Relaxed point defects in BaSr2O3 (P-3m1)

Each is one defect in a periodic cell, named by the atoms that it adds and removes. Nearby atoms may have rearranged, and its site needn't be the most stable one. Unless it was free, the lattice is the bulk crystal's, which may come from another functional.

One interstitial O atom (Ba9O28Sr18, charge -2), relaxed in r2SCAN:
55
Lattice="-11.1941 0 0 -5.5971 -9.6944 0 -5.5971 3.2315 9.1947" pbc="T T T"
Ba -7.464 -6.476 0.021
Ba -9.341 -3.229 0.025
Ba -5.59 -3.23 0.023
O -13.066 -7.543 0.776
O -7.465 -8.606 1.671
O -9.283 -5.361 1.724
O -5.644 -5.362 1.724
O -11.19 -2.161 1.672
O -7.465 -2.207 1.724
O -3.74 -2.16 1.672
O -15.264 -8.807 1.794
O -10.862 -8.805 1.793
O -13.06 -5.006 1.799
Sr -13.062 -7.539 3.06
Sr -14.927 -4.282 3.147
Sr -11.195 -4.28 3.147
Sr -13.061 -1.075 3.134
Sr -9.355 -1.087 3.145
Sr -5.575 -1.086 3.145
Sr -16.816 -7.557 3.151
Sr -9.307 -7.557 3.152
Sr -7.463 -4.307 3.178
O -18.66 -6.503 4.621
O -14.923 -6.466 4.561
O -11.2 -6.465 4.56
O -16.754 -3.207 4.619
O -9.365 -3.21 4.621
O -7.464 0.002 4.563
O -13.06 -3.178 4.654
O -14.884 -0.028 4.654
O -11.241 -0.03 4.656
Sr -16.79 -5.389 6.045
Sr -13.061 -5.404 6.03
Sr -9.334 -5.39 6.046
Sr -7.463 -2.155 6.047
Sr -9.317 1.084 6.03
Sr -5.611 1.085 6.029
Sr -14.921 -2.155 6.083
Sr -11.202 -2.156 6.084
Sr -13.063 1.07 6.077
O -18.657 -4.311 7.171
O -7.465 2.153 7.437
O -14.89 -4.332 7.497
O -11.233 -4.337 7.498
O -16.791 -1.032 7.496
O -9.328 -1.033 7.495
O -14.965 2.131 7.497
O -11.16 2.132 7.496
O -13.062 -1.076 7.582
Ba -16.764 -3.211 9.184
Ba -9.367 -3.209 9.185
Ba -7.464 0.005 9.19
Ba -13.063 3.188 9.193
Ba -9.322 3.221 9.188
Ba -5.609 3.221 9.19

One interstitial O atom (Ba9O28Sr18), loosely relaxed in r2SCAN:
55
Lattice="-11.1941 0 0 -5.5971 -9.6944 0 -5.5971 3.2315 9.1947" pbc="T T T"
Ba -14.904 -6.497 0.002
Ba -11.155 -6.44 0.004
O -15.451 -8.916 1.249
O -7.49 -8.595 1.645
O -11.194 -2.187 1.643
O -11.105 -8.561 1.702
O -9.269 -5.35 1.673
O -5.542 -5.376 1.666
O -12.969 -5.334 1.7
O -7.425 -2.11 1.667
O -3.695 -2.131 1.653
O -14.417 -8.337 2.077
Sr -16.745 -7.528 3.103
Sr -9.231 -7.515 3.125
Sr -14.89 -4.294 3.117
Sr -7.415 -4.278 3.126
Sr -11.121 -4.233 3.125
Sr -13.015 -1.049 3.095
Sr -9.296 -1.045 3.099
Sr -5.567 -1.05 3.118
Sr -12.795 -7.383 3.282
O -18.573 -6.443 4.57
O -14.887 -6.395 4.622
O -16.753 -3.21 4.59
O -13.034 -3.207 4.582
O -9.27 -3.168 4.574
O -14.889 0.012 4.587
O -11.156 0.023 4.55
O -7.387 -0.006 4.625
O -11.07 -6.389 4.654
Sr -13.065 -5.316 6.038
Sr -11.168 -2.142 6.045
Sr -5.543 1.036 6.035
Sr -13.031 1.094 6.045
Sr -9.302 1.09 6.006
Sr -16.756 -5.365 6.051
Sr -9.282 -5.36 6.053
Sr -14.885 -2.133 6.052
Sr -7.423 -2.133 6.052
O -7.549 2.104 7.378
O -18.608 -4.283 7.531
O -14.871 -4.287 7.522
O -11.166 -4.297 7.489
O -13.022 -1.054 7.493
O -9.329 -1.122 7.527
O -16.742 -1.041 7.523
O -14.905 2.17 7.489
O -11.229 2.175 7.529
Ba -5.825 3.1 8.936
Ba -14.976 -6.453 9.19
Ba -18.679 -6.428 9.191
Ba -13.017 -3.221 9.192
Ba -18.675 -0.049 9.19
Ba -14.894 0.032 9.194
Ba -11.175 0.011 9.174

One interstitial O atom (Ba9O28Sr18, charge -1, atomic moments summing to 0.9 μB), relaxed in r2SCAN:
55
Lattice="-11.1941 0 0 -5.5971 -9.6944 0 -5.5971 3.2315 9.1947" pbc="T T T"
Ba -7.534 -6.479 0.02
Ba -9.375 -3.304 0.012
Ba -5.591 -3.247 0.015
Ba -11.366 -6.575 0.084
O -13.403 -7.813 0.999
O -10.866 -8.701 1.728
O -7.414 -8.6 1.679
O -9.319 -5.372 1.699
O -5.629 -5.359 1.704
O -13.003 -5.098 1.737
O -7.463 -2.189 1.703
O -3.73 -2.156 1.664
O -11.164 -2.124 1.672
O -15.205 -8.732 1.751
Sr -9.289 -7.536 3.148
Sr -14.9 -4.277 3.128
Sr -11.183 -4.272 3.145
Sr -13.049 -1.066 3.116
Sr -9.318 -1.094 3.147
Sr -5.563 -1.054 3.116
Sr -16.821 -7.508 3.161
Sr -13.027 -7.497 3.226
Sr -7.448 -4.289 3.158
O -18.638 -6.465 4.619
O -14.911 -6.44 4.579
O -11.162 -6.437 4.595
O -16.752 -3.202 4.591
O -13.055 -3.188 4.633
O -9.333 -3.201 4.608
O -14.888 -0.014 4.632
O -11.212 -0.007 4.617
O -7.444 0.015 4.568
Sr -9.31 -5.371 6.046
Sr -7.443 -2.151 6.049
Sr -13.055 1.053 6.05
Sr -9.317 1.083 6.043
Sr -5.582 1.074 6.049
Sr -16.779 -5.365 6.052
Sr -13.055 -5.365 6.055
Sr -14.939 -2.161 6.088
Sr -11.2 -2.143 6.056
O -18.635 -4.288 7.303
O -7.433 2.166 7.438
O -14.921 -4.302 7.524
O -11.225 -4.308 7.5
O -16.787 -1.073 7.519
O -9.314 -1.028 7.486
O -14.956 2.131 7.485
O -11.132 2.146 7.476
O -13.037 -1.057 7.553
Ba -9.432 -3.178 9.139
Ba -13.059 3.045 9.095
Ba -5.622 3.212 9.143
Ba -7.46 0.008 9.18
Ba -9.304 3.217 9.179
